Relaxed structures: F-43m AlP(110) on Pm-3m LaAlO3(110)

3 cells of AlP(110) on 3 of LaAlO3(110), with [1-1-2] along [1-11]; the film is strained by −2.3% and −2.3% in the plane and +1.5% along its normal. The learned potential PET-MAD placed the film on the substrate, for up to three pairs of terminations. DFT then relaxed up to 6 Å on each side of the interface, with the rest of the substrate held and the rest of the film rigid, and the same atoms of each slab alone.

The interface (51 Al, 21 La, 63 O and 30 P atoms), relaxed in r2SCAN+rVV10:
165
Lattice="3.7748 5.3384 0 -7.5497 5.3384 0 0 0 51.2" pbc="T T F"
O -5.662 4.324 6.779
O -1.887 4.324 6.779
O 1.888 4.324 6.779
O 0.001 2.528 7.68
La -3.774 5.275 7.744
La 0.001 5.275 7.744
O -3.774 7.867 7.68
O 0.001 7.867 7.68
La -3.774 10.614 7.744
Al -1.886 2.825 7.853
Al 1.889 2.824 7.853
Al -1.886 8.163 7.853
O -5.661 6.617 8.988
O -1.886 6.617 8.988
O 1.889 6.617 8.988
O -1.887 3.895 9.306
O 1.887 3.895 9.306
O -1.887 9.234 9.306
O 0 0.019 10.464
La -0.002 2.647 10.489
Al -5.661 5.342 10.463
Al -1.886 5.342 10.463
Al 1.888 5.342 10.463
O -3.774 5.357 10.464
O 0 5.357 10.464
La -3.777 7.986 10.489
La -0.002 7.985 10.489
O -1.887 1.38 11.757
O -5.662 6.718 11.757
O -1.887 6.718 11.757
O -5.66 4.064 11.872
O -1.885 4.064 11.872
O 1.889 4.064 11.872
La 0 0 13.14
O -3.775 2.669 13.14
Al -1.887 2.669 13.14
O 0 2.669 13.14
Al 1.887 2.669 13.14
La -3.775 5.338 13.14
La 0 5.338 13.14
O -3.775 8.008 13.14
Al -1.887 8.008 13.14
O -1.887 1.335 14.474
O -5.662 4.004 14.474
O -1.887 4.004 14.474
O 1.887 4.004 14.474
O -5.662 6.673 14.474
O -1.887 6.673 14.474
O 0 0 15.809
La -3.775 2.669 15.809
La 0 2.669 15.809
Al -5.662 5.338 15.809
O -3.775 5.338 15.809
Al -1.887 5.338 15.809
O 0 5.338 15.809
Al 1.887 5.338 15.809
La -3.775 8.008 15.809
O -1.887 1.335 17.143
O -5.662 4.004 17.143
O -1.887 4.004 17.143
O 1.887 4.004 17.143
O -5.662 6.673 17.143
O -1.887 6.673 17.143
La 0 0 18.478
O -3.775 2.669 18.478
Al -1.887 2.669 18.478
O 0 2.669 18.478
Al 1.887 2.669 18.478
La -3.775 5.338 18.478
La 0 5.338 18.478
O -3.775 8.008 18.478
Al -1.887 8.008 18.478
O -5.655 4.073 19.746
O -1.882 1.365 19.843
O -1.9 4.029 19.801
O 1.904 4.034 19.775
O -5.659 6.715 19.883
O -1.897 6.721 19.877
O -0.018 0.031 21.148
La -0.045 2.626 21.139
O 0 5.326 21.09
Al 1.878 5.329 21.124
La -3.745 8.021 21.116
La -3.776 2.674 21.19
Al -5.662 5.327 21.173
Al -1.867 5.332 21.164
O -3.749 5.367 21.208
O -1.925 9.216 22.298
O 1.835 3.949 22.407
O -1.841 3.959 22.474
O 1.812 6.58 22.58
O -5.656 6.519 22.66
O -1.762 6.578 22.663
O -3.748 7.964 23.648
O -0.03 2.517 23.735
O -3.765 2.801 23.71
Al -5.648 8.009 23.667
La 0.047 5.204 23.759
La -3.624 5.387 23.839
Al -1.842 8.162 23.799
Al -1.932 2.658 23.866
La 3.684 5.284 23.904
O -5.508 4.45 24.8
O 1.906 3.683 25.113
O -1.777 4.091 25.149
P -2.097 7.318 26.346
Al 1.124 2.97 26.539
Al 0.183 6.538 26.517
P 0.371 0.735 26.643
P -0.859 4.242 26.585
Al -5.669 4.313 26.592
P -4.12 4.879 28.361
Al -3.359 7.091 28.35
Al -2.128 3.69 28.529
P -5.162 8.619 28.485
Al 3.028 5.537 28.585
P 1.072 6.777 28.635
Al 1.124 2.794 30.432
P -0.83 4.091 30.45
Al -5.216 4.497 30.435
P -2.178 7.607 30.387
P -7.071 5.899 30.525
Al -0.236 6.337 30.505
Al -2.069 3.651 32.421
P -3.986 4.975 32.421
Al 2.964 5.431 32.421
P 1.047 6.754 32.421
Al -3.328 7.21 32.421
P -5.244 8.534 32.421
Al 1.076 2.762 34.382
P -0.84 4.085 34.381
Al -5.215 4.541 34.382
P -7.132 5.864 34.381
Al -0.182 6.321 34.382
P -2.099 7.644 34.381
Al -2.069 3.651 36.343
P -3.986 4.975 36.342
Al 2.964 5.431 36.343
P 1.047 6.754 36.342
Al -3.328 7.21 36.343
P -5.244 8.534 36.342
Al 1.076 2.762 38.304
P -0.84 4.085 38.303
Al -5.215 4.541 38.304
P -7.132 5.864 38.303
Al -0.182 6.321 38.304
P -2.099 7.644 38.303
Al -2.087 3.645 40.236
Al 2.946 5.424 40.236
Al -3.345 7.204 40.236
P -4.011 4.966 40.282
P 1.022 6.745 40.282
P -5.269 8.525 40.282
P -0.84 4.082 42.192
P -7.132 5.861 42.192
P -2.098 7.641 42.192
Al 1.083 2.76 42.307
Al -5.208 4.54 42.307
Al -0.175 6.319 42.307
Al -2.457 3.514 43.749
Al 2.576 5.294 43.749
Al -3.715 7.073 43.749
P 2.15 3.139 44.38
P -4.141 4.919 44.38
P 0.892 6.698 44.38

The strained slab of F-43m AlP(110) alone (30 Al and 30 P atoms), relaxed in r2SCAN+rVV10:
60
Lattice="3.7748 5.3384 0 -7.5497 5.3384 0 0 0 32" pbc="T T F"
P -0.145 0.476 6.961
P -1.403 4.035 6.96
P -2.661 7.594 6.961
Al 0.297 2.634 7.586
Al -5.995 4.414 7.586
Al -0.961 6.193 7.586
Al -2.461 3.66 9.038
Al 2.572 5.439 9.038
Al -3.719 7.219 9.038
P 1.903 3.201 9.157
P -4.388 4.981 9.156
P 0.645 6.76 9.157
P -0.015 0.521 11.069
Al 0.657 2.761 11.118
P -1.274 4.08 11.069
Al -5.634 4.54 11.118
Al -0.601 6.32 11.118
P -2.532 7.639 11.069
P 1.9 3.199 13.059
Al -2.475 3.656 13.059
P -4.392 4.979 13.059
Al 2.558 5.435 13.059
P 0.641 6.758 13.059
Al -3.733 7.215 13.059
P 0.012 0.53 15.02
Al 0.671 2.766 15.02
P -1.246 4.089 15.02
Al -5.621 4.545 15.02
Al -0.587 6.325 15.02
P -2.504 7.648 15.02
P 1.9 3.199 16.981
Al -2.475 3.656 16.981
P -4.392 4.979 16.981
Al 2.558 5.435 16.981
P 0.641 6.758 16.981
Al -3.733 7.215 16.981
P 0.012 0.53 18.942
Al 0.671 2.766 18.942
P -1.246 4.089 18.942
Al -5.621 4.545 18.942
Al -0.587 6.325 18.942
P -2.504 7.648 18.942
P 1.875 3.19 20.921
Al -2.492 3.649 20.874
P -4.417 4.97 20.921
Al 2.541 5.429 20.874
P 0.616 6.749 20.921
Al -3.75 7.208 20.874
P 0.013 0.527 22.831
P -1.246 4.086 22.831
P -2.504 7.645 22.831
Al 0.678 2.765 22.946
Al -5.614 4.544 22.946
Al -0.58 6.324 22.946
Al -2.862 3.519 24.387
Al 2.171 5.298 24.387
Al -4.12 7.078 24.387
P 1.745 3.144 25.018
P -4.546 4.923 25.018
P 0.487 6.703 25.018
